Relaxed surfaces of Co2Cr3O12 (Pbcn)

Miller indices refer to the conventional cell with roughly a = 11.7 Å, b = 8.0 Å, c = 8.0 Å. A slab's termination, or an adsorbate's site, needn't be the most stable one. Unless it was free, the lattice is the bulk crystal's, which may come from another functional.

A (100) slab with CO added as an adsorbate (1 C, 8 Co, 12 Cr and 49 O atoms), relaxed in r2SCAN with the first 18 atoms held:
70
Lattice="7.9372 0 0 0 7.9938 0 0 0 26.1025" pbc="T T F"
O 5.042 3.791 5.771
O 1.082 4.179 5.779
O 7.165 5.916 6.142
O 3.186 2.064 6.167
Cr 0.174 4.878 6.846
Cr 4.137 3.111 6.853
O 3.179 4.184 7.739
O 6.785 0.195 7.769
O 7.157 3.816 7.754
O 2.817 7.796 7.771
O 0.921 1.812 7.916
O 4.89 6.179 7.92
Co 7.039 2.041 8.011
O 5.178 2.168 7.994
O 1.202 5.826 7.996
Co 3.067 5.957 8.012
Cr 1.989 0.835 8.736
Cr 5.955 7.16 8.737
O 3.026 1.806 9.619
O 6.993 6.195 9.623
O 5.069 0.116 9.731
O 1.108 7.883 9.737
Co 4.861 1.98 9.84
O 6.792 2.126 9.816
O 2.823 5.865 9.819
Co 0.89 6.014 9.844
O 4.762 3.82 10.035
O 0.789 4.178 10.029
Cr 7.777 3.157 10.912
Cr 3.815 4.842 10.918
O 4.732 1.796 11.706
O 0.759 6.186 11.713
O 2.869 4.003 11.804
O 6.833 3.994 11.802
O 2.862 7.98 11.79
O 6.811 7.982 11.801
O 0.776 2.185 11.879
O 4.752 5.805 11.895
Cr 3.799 0.831 12.679
Cr 7.753 7.142 12.694
O 0.774 0.171 13.577
O 4.752 7.821 13.578
Co 0.881 2.01 13.739
O 2.804 1.868 13.766
O 1.102 3.886 13.838
O 5.074 4.12 13.833
Co 4.876 5.988 13.764
O 6.797 6.152 13.81
O 6.975 2.167 13.925
O 3.03 5.803 13.957
Cr 5.949 3.144 14.804
Cr 1.981 4.844 14.826
O 1.188 1.855 15.593
Co 3.056 1.978 15.568
O 4.876 2.182 15.647
O 5.154 6.163 15.634
O 6.807 4.152 15.749
O 0.949 5.844 15.654
Co 7.027 6.038 15.741
O 3.156 0.198 15.85
O 2.812 3.815 15.803
O 7.142 7.854 15.878
Cr 4.102 7.13 16.749
Cr 0.159 0.945 16.752
O 7.151 2 17.438
O 3.158 6.093 17.463
C 7.141 5.85 17.555
O 1.043 0.242 17.841
O 5.01 7.837 17.818
O 7.248 5.673 18.657

A (100) slab with H2O added as an adsorbate (8 Co, 12 Cr, 2 H and 49 O atoms), relaxed in r2SCAN with the first 18 atoms held:
71
Lattice="7.9372 0 0 0 7.9938 0 0 0 26.1025" pbc="T T F"
O 5.042 3.791 5.771
O 1.082 4.179 5.779
O 7.165 5.916 6.142
O 3.186 2.064 6.167
Cr 0.174 4.878 6.846
Cr 4.137 3.111 6.853
O 3.179 4.184 7.739
O 6.785 0.195 7.769
O 7.157 3.816 7.754
O 2.817 7.796 7.771
O 0.921 1.812 7.916
O 4.89 6.179 7.92
Co 7.039 2.041 8.011
O 5.178 2.168 7.994
O 1.202 5.826 7.996
Co 3.067 5.957 8.012
Cr 1.989 0.835 8.736
Cr 5.955 7.16 8.737
O 3.026 1.806 9.62
O 6.992 6.194 9.621
O 5.069 0.117 9.731
O 1.109 7.881 9.737
Co 4.861 1.983 9.84
O 6.796 2.13 9.819
O 2.819 5.865 9.818
Co 0.889 6.013 9.843
O 4.76 3.823 10.037
O 0.783 4.175 10.036
Cr 7.778 3.155 10.923
Cr 3.807 4.841 10.92
O 4.728 1.806 11.707
O 0.766 6.182 11.708
O 2.863 4.002 11.809
O 6.826 3.991 11.805
O 2.867 7.979 11.796
O 6.821 7.992 11.779
O 0.784 2.188 11.9
O 4.735 5.809 11.897
Cr 3.8 0.838 12.68
Cr 7.749 7.142 12.678
O 0.766 0.171 13.581
O 4.764 7.837 13.588
Co 0.888 2.019 13.748
O 2.811 1.864 13.776
Co 4.869 6 13.767
O 6.785 6.159 13.763
O 6.989 2.185 13.942
O 1.108 3.882 13.865
O 5.06 4.133 13.857
O 3.021 5.811 13.999
Cr 5.947 3.162 14.81
Cr 1.987 4.834 14.869
H 6.305 0.297 15.596
O 1.213 1.839 15.637
Co 3.087 1.953 15.58
O 5.162 6.218 15.627
O 4.916 2.128 15.654
O 0.939 5.787 15.718
O 3.134 0.162 15.842
O 2.84 3.788 15.822
O 6.781 4.168 15.771
Co 7.018 6.004 15.757
O 7.161 7.881 15.826
Cr 0.25 0.985 16.831
Cr 4.088 7.118 16.781
O 7.248 2.018 17.527
O 3.161 6.092 17.526
O 6.995 6.009 17.557
O 4.935 7.944 17.808
O 1.154 0.304 17.892
H 7.539 5.273 17.868

A (100) slab with H2O added as an adsorbate (8 Co, 12 Cr, 2 H and 49 O atoms), relaxed in r2SCAN with the first 18 atoms held:
71
Lattice="7.9372 0 0 0 7.9938 0 0 0 26.1025" pbc="T T F"
O 5.042 3.791 5.771
O 1.082 4.179 5.779
O 7.165 5.916 6.142
O 3.186 2.064 6.167
Cr 0.174 4.878 6.846
Cr 4.137 3.111 6.853
O 3.179 4.184 7.739
O 6.785 0.195 7.769
O 7.157 3.816 7.754
O 2.817 7.796 7.771
O 0.921 1.812 7.916
O 4.89 6.179 7.92
Co 7.039 2.041 8.011
O 5.178 2.168 7.994
O 1.202 5.826 7.996
Co 3.067 5.957 8.012
Cr 1.989 0.835 8.736
Cr 5.955 7.16 8.737
O 3.026 1.804 9.62
O 6.993 6.193 9.622
O 5.072 0.115 9.734
O 1.106 7.881 9.735
Co 4.86 1.979 9.844
O 6.795 2.127 9.819
O 2.82 5.866 9.817
Co 0.891 6.013 9.839
O 4.761 3.817 10.029
O 0.788 4.175 10.035
Cr 7.78 3.154 10.921
Cr 3.81 4.837 10.91
O 4.729 1.809 11.713
O 0.766 6.197 11.706
O 2.845 0.014 11.8
O 6.828 0.01 11.792
O 2.865 4.001 11.8
O 6.833 3.993 11.807
O 0.781 2.189 11.895
O 4.745 5.806 11.882
Cr 3.787 0.852 12.694
Cr 7.769 7.16 12.679
O 0.781 0.173 13.578
O 4.749 7.821 13.571
Co 4.856 5.982 13.743
O 2.82 1.849 13.804
Co 0.9 2.008 13.761
O 1.104 3.875 13.835
O 5.068 4.11 13.845
O 6.784 6.127 13.776
O 3.015 5.817 13.939
O 6.994 2.188 13.957
Cr 5.945 3.147 14.828
Cr 1.989 4.832 14.818
O 1.177 1.826 15.629
O 4.907 2.148 15.649
Co 7.044 6.008 15.579
O 5.174 6.151 15.599
Co 3.062 1.941 15.698
O 2.834 3.812 15.75
O 0.917 5.786 15.68
O 3.161 0.126 15.82
O 6.779 4.176 15.807
O 7.182 7.785 15.895
Cr 4.113 7.068 16.715
Cr 0.149 0.901 16.768
O 7.099 1.925 17.44
O 3.171 6.017 17.408
O 3.191 2.051 17.616
O 4.949 7.839 17.816
O 1.108 0.293 17.875
H 4.058 1.669 17.857
H 2.521 1.439 17.995

A (100) slab (8 Co, 12 Cr and 48 O atoms), relaxed in r2SCAN with the first 18 atoms held:
68
Lattice="7.9372 0 0 0 7.9938 0 0 0 26.1025" pbc="T T F"
O 5.042 3.791 5.771
O 1.082 4.179 5.779
O 7.165 5.916 6.142
O 3.186 2.064 6.167
Cr 0.174 4.878 6.846
Cr 4.137 3.111 6.853
O 3.179 4.184 7.739
O 6.785 0.195 7.769
O 7.157 3.816 7.754
O 2.817 7.796 7.771
O 0.921 1.812 7.916
O 4.89 6.179 7.92
Co 7.039 2.041 8.011
O 5.178 2.168 7.994
O 1.202 5.826 7.996
Co 3.067 5.957 8.012
Cr 1.989 0.835 8.736
Cr 5.955 7.16 8.737
O 3.026 1.804 9.62
O 6.993 6.195 9.623
O 5.07 0.114 9.733
O 1.107 7.883 9.736
Co 4.862 1.979 9.841
O 6.793 2.127 9.818
O 2.82 5.865 9.818
Co 0.891 6.014 9.84
O 4.757 3.816 10.034
O 0.784 4.179 10.034
Cr 7.772 3.161 10.92
Cr 3.805 4.833 10.917
O 4.738 1.798 11.708
O 0.77 6.197 11.707
O 2.859 0 11.797
O 6.824 0.001 11.794
O 2.858 3.997 11.806
O 6.825 3.998 11.808
O 0.771 2.201 11.895
O 4.739 5.794 11.894
Cr 3.805 0.837 12.686
Cr 7.771 7.158 12.681
O 0.783 0.182 13.567
O 4.758 7.813 13.568
O 2.82 1.87 13.784
Co 0.891 2.018 13.762
Co 4.861 5.975 13.761
O 6.792 6.122 13.783
O 1.108 3.887 13.866
O 5.069 4.11 13.869
O 6.993 2.198 13.977
O 3.026 5.802 13.982
Cr 5.956 3.162 14.864
Cr 1.989 4.833 14.867
O 1.201 1.831 15.608
Co 3.067 1.963 15.59
Co 7.037 6.036 15.59
O 5.176 6.165 15.608
O 4.89 2.183 15.682
O 0.918 5.807 15.686
O 2.818 3.8 15.831
O 6.787 4.191 15.831
O 7.155 7.813 15.839
O 3.18 0.19 15.857
Cr 4.133 7.109 16.745
Cr 0.169 0.878 16.752
O 3.176 6.062 17.423
O 7.156 1.914 17.452
O 1.071 0.176 17.823
O 5.037 7.788 17.829
